Relaxed surfaces of ZnHfO3 (R-3)

Miller indices refer to the conventional cell with roughly a = 5.3 Å, c = 14.2 Å. A slab's termination, or an adsorbate's site, needn't be the most stable one. Unless it was free, the lattice is the bulk crystal's, which may come from another functional.

A (0001) slab with H2O added as an adsorbate (2 H, 12 Hf, 37 O and 12 Zn atoms), relaxed in r2SCAN with the first 18 atoms held:
63
Lattice="0 9.2391 0 -8.0013 4.6195 0 0 0 23.5488" pbc="T T F"
Zn -7.999 4.624 6.85
Zn -2.665 4.624 6.85
Zn -5.332 9.244 6.849
O -1.01 1.574 7.058
O -3.526 2.966 7.054
O -6.131 4.708 7.05
O -0.797 4.708 7.05
O -3.677 6.194 7.057
O -6.193 7.585 7.054
O -0.859 7.585 7.054
O -3.464 9.328 7.05
O -6.345 10.814 7.057
Hf -5.335 3.082 7.912
Hf -0.001 3.082 7.912
Hf -2.668 7.702 7.912
Hf -2.669 1.544 8.38
Hf -5.336 6.163 8.38
Hf -0.002 6.163 8.38
O -1.639 3.052 9.306
O -4.541 4.515 9.313
O -7.162 6.288 9.303
O -1.829 6.294 9.299
O -4.307 7.679 9.308
O -7.212 9.135 9.307
O -1.876 9.134 9.315
O -4.497 10.909 9.306
O -6.972 12.295 9.31
Zn -0.003 0.007 10.129
Zn -2.662 4.622 10.136
Zn -5.349 9.239 10.156
Zn -0.033 3.072 10.94
Zn -2.693 7.719 10.89
Zn -5.349 12.303 10.892
O -3.494 3.162 11.748
O -6.406 4.651 11.723
O -1.079 4.652 11.704
O -3.531 6.03 11.724
O -6.151 7.787 11.729
O -0.83 7.793 11.738
O -6.202 10.632 11.737
O -0.873 1.402 11.761
O -3.724 9.256 11.763
Hf -5.337 6.142 12.624
Hf -0.026 6.132 12.66
Hf -2.702 10.77 12.712
Hf -2.688 4.602 13.117
Hf -5.39 9.21 13.145
Hf -0.057 9.209 13.099
O -1.894 3.002 14.005
O -4.5 4.722 13.968
O -6.967 6.047 14.042
O -1.688 6.108 13.992
O -4.584 7.583 14.002
O -7.202 9.345 13.97
O -1.837 9.328 14.006
O -4.373 10.719 14.008
O -7.236 12.224 13.975
Zn -2.713 7.673 14.206
Zn -5.369 12.307 14.188
Zn -0.203 3.31 14.807
H -6.901 6.264 15.065
O -7.412 7.017 16.244
H -6.743 7.525 16.709

A (0001) slab with H2O added as an adsorbate (2 H, 12 Hf, 37 O and 12 Zn atoms), relaxed in r2SCAN with the first 18 atoms held:
63
Lattice="0 9.2391 0 -8.0013 4.6195 0 0 0 23.5488" pbc="T T F"
Zn -7.999 4.624 6.85
Zn -2.665 4.624 6.85
Zn -5.332 9.244 6.849
O -1.01 1.574 7.058
O -3.526 2.966 7.054
O -6.131 4.708 7.05
O -0.797 4.708 7.05
O -3.677 6.194 7.057
O -6.193 7.585 7.054
O -0.859 7.585 7.054
O -3.464 9.328 7.05
O -6.345 10.814 7.057
Hf -5.335 3.082 7.912
Hf -0.001 3.082 7.912
Hf -2.668 7.702 7.912
Hf -2.669 1.544 8.38
Hf -5.336 6.163 8.38
Hf -0.002 6.163 8.38
O -1.641 3.057 9.306
O -4.539 4.515 9.314
O -7.16 6.29 9.305
O -1.828 6.293 9.306
O -4.306 7.677 9.304
O -7.212 9.135 9.31
O -1.878 9.133 9.309
O -4.496 10.91 9.309
O -6.975 12.3 9.303
Zn -5.341 9.233 10.14
Zn -0.01 9.243 10.146
Zn -2.663 4.622 10.152
Zn -5.337 3.085 10.887
Zn -0.01 3.085 10.92
Zn -2.67 7.707 10.892
O -0.857 1.406 11.731
O -6.365 4.645 11.74
O -1.051 4.657 11.73
O -6.121 7.81 11.718
O -0.802 7.81 11.733
O -6.186 10.658 11.735
O -3.475 3.19 11.751
O -3.516 6.047 11.755
O -3.694 9.263 11.754
Hf -2.67 1.546 12.683
Hf -5.351 6.163 12.664
Hf -0.011 6.158 12.668
Hf -0.011 0.006 13.126
Hf -2.673 4.622 13.138
Hf -5.353 9.245 13.115
O -1.869 3.002 14.002
O -4.483 4.749 14.006
O -7.001 6.127 13.973
O -1.67 6.136 13.996
O -4.581 7.623 14.04
O -7.156 9.36 13.974
O -1.817 9.357 14.002
O -4.341 10.743 13.997
O -7.215 12.239 13.997
Zn -5.345 3.086 14.161
Zn -2.698 7.703 14.164
Zn -0.028 3.083 14.44
H -6.401 6.99 16.031
O -7.097 7.589 16.344
H -6.665 8.444 16.454

A (0001) slab with NH3 added as an adsorbate (3 H, 12 Hf, 1 N, 36 O and 12 Zn atoms), relaxed in r2SCAN with the first 18 atoms held:
64
Lattice="0 9.2391 0 -8.0013 4.6195 0 0 0 23.5488" pbc="T T F"
Zn -7.999 4.624 6.85
Zn -2.665 4.624 6.85
Zn -5.332 9.244 6.849
O -1.01 1.574 7.058
O -3.526 2.966 7.054
O -6.131 4.708 7.05
O -0.797 4.708 7.05
O -3.677 6.194 7.057
O -6.193 7.585 7.054
O -0.859 7.585 7.054
O -3.464 9.328 7.05
O -6.345 10.814 7.057
Hf -5.335 3.082 7.912
Hf -0.001 3.082 7.912
Hf -2.668 7.702 7.912
Hf -2.669 1.544 8.38
Hf -5.336 6.163 8.38
Hf -0.002 6.163 8.38
O -1.641 3.062 9.307
O -4.546 4.514 9.309
O -7.164 6.288 9.308
O -1.826 6.29 9.305
O -4.308 7.676 9.305
O -7.206 9.134 9.313
O -1.876 9.136 9.31
O -4.494 10.913 9.305
O -6.972 12.296 9.304
Zn -2.68 4.627 10.147
Zn -5.329 9.243 10.147
Zn -0.006 9.23 10.147
Zn -5.342 3.084 10.892
Zn -0.007 3.085 10.883
Zn -2.675 7.704 10.925
O -0.852 1.423 11.747
O -3.478 3.185 11.746
O -1.032 4.643 11.746
O -3.527 6.017 11.721
O -6.145 7.805 11.742
O -0.786 7.812 11.718
O -3.718 9.281 11.723
O -6.365 4.643 11.752
O -6.187 10.663 11.752
Hf -5.337 6.167 12.674
Hf -0.019 6.166 12.674
Hf -2.677 10.772 12.674
Hf -2.676 4.63 13.124
Hf -5.342 9.237 13.125
Hf -0.019 9.242 13.125
O -1.889 3.001 14.008
O -4.479 4.745 14.012
O -7.004 6.122 14.002
O -1.674 6.135 13.972
O -4.543 7.618 13.98
O -7.148 9.362 14.004
O -1.823 9.352 13.976
O -4.335 10.739 14.01
O -7.227 12.24 14.018
Zn -0.015 3.081 14.131
Zn -5.35 12.32 14.129
Zn -2.681 7.701 14.478
N -2.673 7.669 16.554
H -1.878 7.138 16.887
H -3.522 7.236 16.898
H -2.614 8.608 16.929

A (0001) slab (12 Hf, 36 O and 12 Zn atoms), relaxed in r2SCAN with the first 18 atoms held:
60
Lattice="0 9.2391 0 -8.0013 4.6195 0 0 0 23.5488" pbc="T T F"
Zn -7.999 4.624 6.85
Zn -2.665 4.624 6.85
Zn -5.332 9.244 6.849
O -1.01 1.574 7.058
O -3.526 2.966 7.054
O -6.131 4.708 7.05
O -0.797 4.708 7.05
O -3.677 6.194 7.057
O -6.193 7.585 7.054
O -0.859 7.585 7.054
O -3.464 9.328 7.05
O -6.345 10.814 7.057
Hf -5.335 3.082 7.912
Hf -0.001 3.082 7.912
Hf -2.668 7.702 7.912
Hf -2.669 1.544 8.38
Hf -5.336 6.163 8.38
Hf -0.002 6.163 8.38
O -1.641 3.059 9.305
O -4.544 4.514 9.312
O -7.162 6.291 9.307
O -1.826 6.292 9.307
O -4.307 7.677 9.305
O -7.21 9.133 9.313
O -1.878 9.134 9.312
O -4.494 10.912 9.306
O -6.974 12.297 9.304
Zn -2.671 4.621 10.151
Zn -5.336 9.239 10.152
Zn -0.004 9.238 10.152
Zn -5.333 3.088 10.896
Zn -8 7.708 10.896
Zn -2.666 7.708 10.897
O -0.842 1.418 11.741
O -3.461 3.195 11.735
O -6.364 4.649 11.744
O -1.029 4.649 11.743
O -3.511 6.036 11.738
O -6.128 7.814 11.737
O -0.791 7.814 11.732
O -3.697 9.271 11.74
O -6.176 10.657 11.741
Hf -2.668 1.547 12.667
Hf -5.335 6.164 12.668
Hf 0 6.165 12.667
Hf -0.002 0.008 13.135
Hf -2.668 4.627 13.133
Hf -5.336 9.246 13.135
O -1.873 3 13.996
O -4.478 4.742 13.991
O -6.994 6.134 13.99
O -1.659 6.134 13.988
O -4.54 7.619 13.997
O -7.145 9.362 13.993
O -1.812 9.362 13.992
O -4.326 10.754 13.988
O -7.207 12.238 13.996
Zn -5.34 3.085 14.193
Zn -0.006 3.084 14.194
Zn -2.672 7.704 14.198
